Relaxed structures: P63/mmc MoS2(0001) on P-4m2 AlInAs2(112) [zincblende (110)]

11 cells of MoS2(0001) on 2 of AlInAs2(112), with [5-4-10] along [11-1]; the film is strained by +3.9% and −2.4% in the plane and +0.2% along its normal. The learned potential PET-MAD placed the film on the substrate, for up to three pairs of terminations. DFT then relaxed up to 6 Å on each side of the interface, with the rest of the substrate held and the rest of the film rigid, and the same atoms of each slab alone.

The strained slab of P63/mmc MoS2(0001) alone (44 Mo and 88 S atoms), relaxed in r2SCAN+rVV10:
132
Lattice="0 8.3105 0 -11.7091 0 0 0 0 35.84" pbc="T T F"
S -1.716 0.537 7.111
S -10.232 1.292 7.11
S -7.038 2.048 7.11
S -3.845 2.804 7.112
S -0.651 3.56 7.111
S -9.166 4.313 7.111
S -5.974 5.071 7.11
S -2.78 5.826 7.111
S -11.297 6.582 7.111
S -8.103 7.337 7.11
S -4.909 8.092 7.11
Mo -11.648 0.05 8.661
Mo -8.455 0.805 8.66
Mo -5.261 1.56 8.66
Mo -2.068 2.316 8.662
Mo -10.583 3.071 8.661
Mo -7.39 3.827 8.66
Mo -4.197 4.583 8.661
Mo -1.003 5.339 8.661
Mo -9.519 6.093 8.661
Mo -6.325 6.849 8.661
Mo -3.132 7.605 8.661
S -1.718 0.537 10.211
S -10.233 1.292 10.21
S -7.039 2.048 10.21
S -3.847 2.804 10.21
S -0.652 3.559 10.21
S -9.168 4.314 10.21
S -5.975 5.071 10.21
S -2.782 5.826 10.21
S -11.297 6.581 10.21
S -8.104 7.337 10.21
S -4.911 8.092 10.21
S -11.647 0.049 13.261
S -8.454 0.805 13.261
S -5.26 1.56 13.261
S -2.067 2.316 13.261
S -10.583 3.071 13.261
S -7.389 3.827 13.261
S -4.196 4.582 13.261
S -1.002 5.338 13.261
S -9.518 6.093 13.261
S -6.325 6.849 13.261
S -3.131 7.604 13.261
Mo -1.716 0.537 14.812
Mo -10.232 1.293 14.812
Mo -7.039 2.048 14.812
Mo -3.845 2.804 14.812
Mo -0.652 3.559 14.812
Mo -9.168 4.315 14.812
Mo -5.974 5.07 14.812
Mo -2.781 5.826 14.812
Mo -11.296 6.581 14.812
Mo -8.103 7.337 14.812
Mo -4.91 8.092 14.812
S -11.647 0.049 16.363
S -8.454 0.805 16.363
S -5.26 1.56 16.363
S -2.067 2.316 16.363
S -10.583 3.071 16.363
S -7.389 3.827 16.363
S -4.196 4.582 16.363
S -1.002 5.338 16.363
S -9.518 6.093 16.363
S -6.325 6.849 16.363
S -3.131 7.604 16.363
S -1.722 0.542 19.478
S -10.238 1.297 19.478
S -7.045 2.053 19.478
S -3.851 2.808 19.478
S -0.658 3.564 19.478
S -9.174 4.319 19.478
S -5.98 5.075 19.478
S -2.787 5.83 19.478
S -11.303 6.586 19.478
S -8.109 7.341 19.478
S -4.916 8.097 19.478
Mo -11.653 0.054 21.027
Mo -8.459 0.81 21.027
Mo -5.266 1.566 21.027
Mo -2.073 2.321 21.027
Mo -10.588 3.077 21.027
Mo -7.395 3.832 21.027
Mo -4.202 4.588 21.027
Mo -1.008 5.343 21.027
Mo -9.524 6.098 21.027
Mo -6.331 6.854 21.027
Mo -3.137 7.609 21.027
S -1.722 0.541 22.578
S -10.237 1.296 22.578
S -7.044 2.052 22.578
S -3.851 2.807 22.578
S -0.657 3.563 22.578
S -9.173 4.318 22.578
S -5.979 5.074 22.578
S -2.786 5.829 22.578
S -11.302 6.585 22.578
S -8.108 7.34 22.578
S -4.915 8.096 22.578
S -11.651 0.067 25.63
S -8.457 0.822 25.63
S -5.264 1.578 25.63
S -2.071 2.333 25.63
S -10.586 3.089 25.63
S -7.393 3.844 25.63
S -4.2 4.6 25.63
S -1.006 5.355 25.63
S -9.522 6.111 25.63
S -6.329 6.866 25.63
S -3.135 7.622 25.63
Mo -1.72 0.552 27.18
Mo -10.236 1.308 27.18
Mo -7.043 2.063 27.18
Mo -3.849 2.819 27.18
Mo -0.656 3.574 27.18
Mo -9.172 4.33 27.18
Mo -5.978 5.085 27.18
Mo -2.785 5.841 27.18
Mo -11.301 6.596 27.18
Mo -8.107 7.352 27.18
Mo -4.914 8.107 27.18
S -11.65 0.065 28.73
S -8.457 0.821 28.73
S -5.263 1.576 28.73
S -2.07 2.332 28.73
S -10.586 3.087 28.73
S -7.392 3.843 28.73
S -4.199 4.598 28.73
S -1.006 5.354 28.73
S -9.521 6.109 28.73
S -6.328 6.864 28.73
S -3.135 7.62 28.73
